Relaxed structures from a DFT study of one CO molecule on free-standing graphene with a ten-atom hole (two fused rings) whose 8 rim atoms each carry one H

They can include metastable forms, forms that only their symmetry keeps from distorting, and reference structures, such as a clean host or a free molecule. Many lattices were held, and may come from another functional. Learned potentials proposed many of the starting structures, and made any amorphous part.

A sheet (87 C, 8 H and 1 O atoms), relaxed in r2SCAN+rVV10:
96
Lattice="14.7362 8.508 0 -14.7362 8.508 0 0 0 14" pbc="T T F"
H -0.977 1.908 5.745
H -12.591 8.617 5.707
H 0.967 15.088 5.724
C -1.89 2.489 5.799
C -1.852 3.87 5.844
C -11.633 8.116 5.769
H 12.583 8.38 5.759
C -10.457 8.838 5.824
C 11.625 8.882 5.808
C -10.446 10.289 5.847
C 11.642 10.283 5.822
C 1.844 13.129 5.843
C 1.881 14.51 5.78
C 3.086 15.223 5.795
H 2.182 1.964 5.877
C 3.115 2.504 5.866
H 0.612 2.87 5.886
C -4.308 3.896 5.88
C 0.613 3.948 5.875
C 3.082 3.895 5.876
C 5.525 3.894 5.874
C -5.537 4.605 5.895
C -3.079 4.597 5.873
C -0.603 4.604 5.861
C 1.834 4.614 5.879
C 4.301 4.608 5.877
C 6.756 4.601 5.882
C -7.978 6.016 5.888
C -5.531 6.017 5.897
C -3.076 6.015 5.885
C -0.616 6.023 5.872
C 1.841 6.028 5.88
C 4.299 6.029 5.884
C 6.755 6.023 5.887
C 9.202 6.014 5.889
C -9.207 6.724 5.867
C -6.759 6.725 5.894
C -4.301 6.722 5.894
C -1.847 6.729 5.88
C 0.611 6.73 5.879
C 3.073 6.736 5.885
C 5.524 6.734 5.89
C 7.976 6.726 5.888
C 10.438 6.711 5.892
C -9.213 8.139 5.859
C -6.763 8.144 5.889
C -4.304 8.141 5.895
C -1.847 8.139 5.889
C 5.524 8.149 5.896
C 0.609 8.15 5.884
C 3.071 8.151 5.889
C 7.98 8.15 5.895
C 10.449 8.161 5.863
C -7.988 8.849 5.876
C -3.079 8.849 5.895
C -0.617 8.849 5.888
C -5.533 8.85 5.893
C 1.839 8.86 5.886
C 4.296 8.858 5.895
C 6.755 8.856 5.9
C 9.205 8.86 5.885
C -7.984 10.273 5.872
C -5.532 10.265 5.892
C -3.081 10.264 5.9
C -0.619 10.269 5.892
C 1.838 10.271 5.882
C 4.293 10.278 5.896
C 6.751 10.275 5.902
C 9.198 10.275 5.886
C -9.21 10.986 5.862
C -6.763 10.977 5.884
C -4.307 10.971 5.899
C -1.849 10.972 5.902
C 0.608 10.976 5.882
C 3.068 10.985 5.887
C 5.523 10.983 5.9
C 7.97 10.984 5.899
C 10.414 10.992 5.868
C -6.763 12.398 5.886
C -4.309 12.392 5.903
C -1.841 12.386 5.918
C 0.595 12.395 5.877
C 3.071 12.403 5.871
C 5.528 12.394 5.892
C 7.977 12.4 5.899
C -5.533 13.106 5.894
C -3.089 13.105 5.921
C -0.62 13.054 5.913
C 4.3 13.103 5.872
C 6.751 13.107 5.895
H -0.618 14.131 5.942
C -3.122 14.497 5.926
C 4.314 14.515 5.85
H -2.19 15.038 5.961
C -0.07 16.855 7.734
O 0.433 0.689 8.293

A sheet (87 C, 8 H and 1 O atoms), relaxed in r2SCAN+rVV10:
96
Lattice="14.7362 8.508 0 -14.7362 8.508 0 0 0 14" pbc="T T F"
H -0.977 1.911 5.843
H 12.582 8.38 5.848
H -12.591 8.62 5.794
H 0.967 15.088 5.804
C -1.891 2.49 5.897
C -1.853 3.872 5.945
C -11.633 8.118 5.858
C -10.458 8.839 5.918
C 11.624 8.883 5.902
C -10.446 10.29 5.944
C 11.641 10.285 5.918
C 1.843 13.13 5.934
C 1.881 14.511 5.867
C 4.313 14.516 5.944
C 3.085 15.224 5.884
H 2.181 1.965 5.983
C 3.114 2.505 5.967
H 0.611 2.871 5.995
C -4.308 3.898 5.98
C 0.612 3.949 5.98
C 3.081 3.896 5.978
C 5.524 3.895 5.971
C -5.537 4.606 5.994
C -3.08 4.598 5.974
C -0.603 4.606 5.964
C 1.833 4.616 5.983
C 4.301 4.609 5.976
C 6.755 4.603 5.978
C -7.979 6.017 5.986
C -5.532 6.018 5.996
C -3.077 6.016 5.986
C -0.617 6.025 5.974
C 1.841 6.029 5.981
C 4.298 6.03 5.983
C 6.755 6.024 5.983
C 9.202 6.015 5.983
C -9.207 6.726 5.962
C -6.759 6.726 5.992
C -4.301 6.723 5.994
C -1.847 6.73 5.981
C 0.61 6.732 5.98
C 3.072 6.737 5.984
C 5.524 6.736 5.986
C 7.976 6.727 5.983
C 10.437 6.712 5.985
C -9.214 8.14 5.955
C -6.764 8.145 5.987
C -4.305 8.143 5.994
C -1.848 8.141 5.988
C 0.608 8.152 5.983
C 3.07 8.152 5.986
C 5.524 8.151 5.992
C 7.979 8.151 5.99
C 10.448 8.162 5.958
C -3.079 8.85 5.993
C -7.989 8.85 5.973
C -5.533 8.851 5.991
C -0.618 8.851 5.986
C 1.838 8.861 5.983
C 4.295 8.859 5.991
C 6.754 8.857 5.995
C 9.204 8.861 5.981
C -7.985 10.275 5.968
C -5.533 10.267 5.989
C -3.081 10.265 5.997
C -0.62 10.271 5.988
C 1.838 10.272 5.978
C 4.292 10.279 5.992
C 6.75 10.276 5.998
C 9.198 10.276 5.982
C -9.21 10.987 5.959
C -6.764 10.978 5.98
C -4.307 10.972 5.995
C -1.85 10.973 5.997
C 0.607 10.978 5.976
C 3.068 10.986 5.982
C 5.523 10.984 5.996
C 7.97 10.985 5.996
C 10.414 10.994 5.966
C -6.764 12.399 5.982
C -4.309 12.394 5.998
C -1.842 12.387 6.011
C 0.594 12.397 5.969
C 3.07 12.404 5.965
C 5.528 12.396 5.988
C 7.976 12.402 5.997
C -5.533 13.107 5.989
C -3.09 13.106 6.015
C -0.621 13.055 6.005
C 4.299 13.104 5.967
C 6.751 13.108 5.992
H -0.619 14.133 6.034
C -3.123 14.498 6.02
H -2.19 15.038 6.057
C -0.132 16.745 7.864
O 0.429 0.654 8.206

A sheet (87 C, 8 H and 1 O atoms), relaxed in r2SCAN+rVV10:
96
Lattice="14.7362 8.508 0 -14.7362 8.508 0 0 0 14" pbc="T T F"
O 0.301 0.782 5.742
C -0.194 16.861 6.149
H -0.619 14.132 7.928
H 2.182 1.966 7.982
C 3.115 2.505 8.003
H 0.612 2.87 8.043
C 3.082 3.896 8.013
C 5.525 3.895 8.016
C -5.536 4.606 8.028
C 1.834 4.615 8.028
C 4.302 4.609 8.017
C 6.756 4.602 8.02
C -7.977 6.016 8
C -5.53 6.018 8.016
C -3.076 6.016 8.042
C 1.842 6.029 8.028
C 4.3 6.03 8.017
C 6.756 6.024 8.024
C 9.203 6.015 8.039
C -9.206 6.725 8.003
C -6.758 6.726 8.004
C -4.3 6.723 8.023
C -1.846 6.729 8.044
C 0.612 6.731 8.034
C 3.074 6.737 8.018
C 5.525 6.735 8.018
C 7.977 6.727 8.036
C -9.213 8.14 8.007
C -6.762 8.145 8.004
C -4.303 8.142 8.014
C -1.847 8.14 8.025
C 0.609 8.151 8.021
C 3.072 8.152 8.012
C 5.525 8.15 8.013
C 7.981 8.151 8.034
C -10.457 8.839 8.024
C -3.078 8.85 8.015
C -7.987 8.85 8.005
C -5.532 8.851 8.007
C -0.616 8.85 8.018
C 1.84 8.861 8.012
C 4.297 8.859 8.007
C 6.756 8.857 8.018
C -10.445 10.29 8.015
C -7.983 10.274 8.011
C -5.531 10.267 8.008
C -3.08 10.265 8.006
C -0.618 10.27 8.005
C 1.839 10.272 8.006
C 4.294 10.278 8
C 6.752 10.276 8.012
C -9.209 10.987 8.015
C -6.762 10.978 8.011
C -4.306 10.972 8.006
C -1.849 10.973 7.999
C 0.609 10.977 8.003
C 3.069 10.985 7.998
C 5.524 10.984 8
C 7.971 10.985 8.025
C -6.763 12.399 8.018
C -4.308 12.394 8.008
C -1.841 12.387 7.98
C 0.595 12.396 7.992
C 3.072 12.403 7.999
C 5.529 12.395 7.998
C 7.978 12.401 8.017
C -5.532 13.107 8.021
C -3.089 13.107 7.994
C -0.62 13.054 7.965
C 1.845 13.13 8.01
C 4.301 13.104 8
C 6.753 13.108 8.002
C -3.121 14.499 8.008
C 1.882 14.511 8.048
C 4.315 14.516 8.008
H -2.189 15.04 7.98
C 3.086 15.224 8.039
C -4.307 3.897 8.06
C -1.851 3.872 8.112
C 0.613 3.948 8.051
C -3.078 4.598 8.068
C -0.602 4.606 8.077
C -0.615 6.024 8.054
C 10.439 6.712 8.052
C -11.633 8.117 8.055
C 10.449 8.162 8.096
H -12.592 8.619 8.096
C 9.206 8.861 8.058
C 9.199 10.276 8.055
C 10.415 10.993 8.084
H 0.968 15.091 8.084
C -1.89 2.491 8.184
H 12.581 8.379 8.249
C 11.624 8.883 8.176
C 11.642 10.285 8.155
H -0.977 1.913 8.258
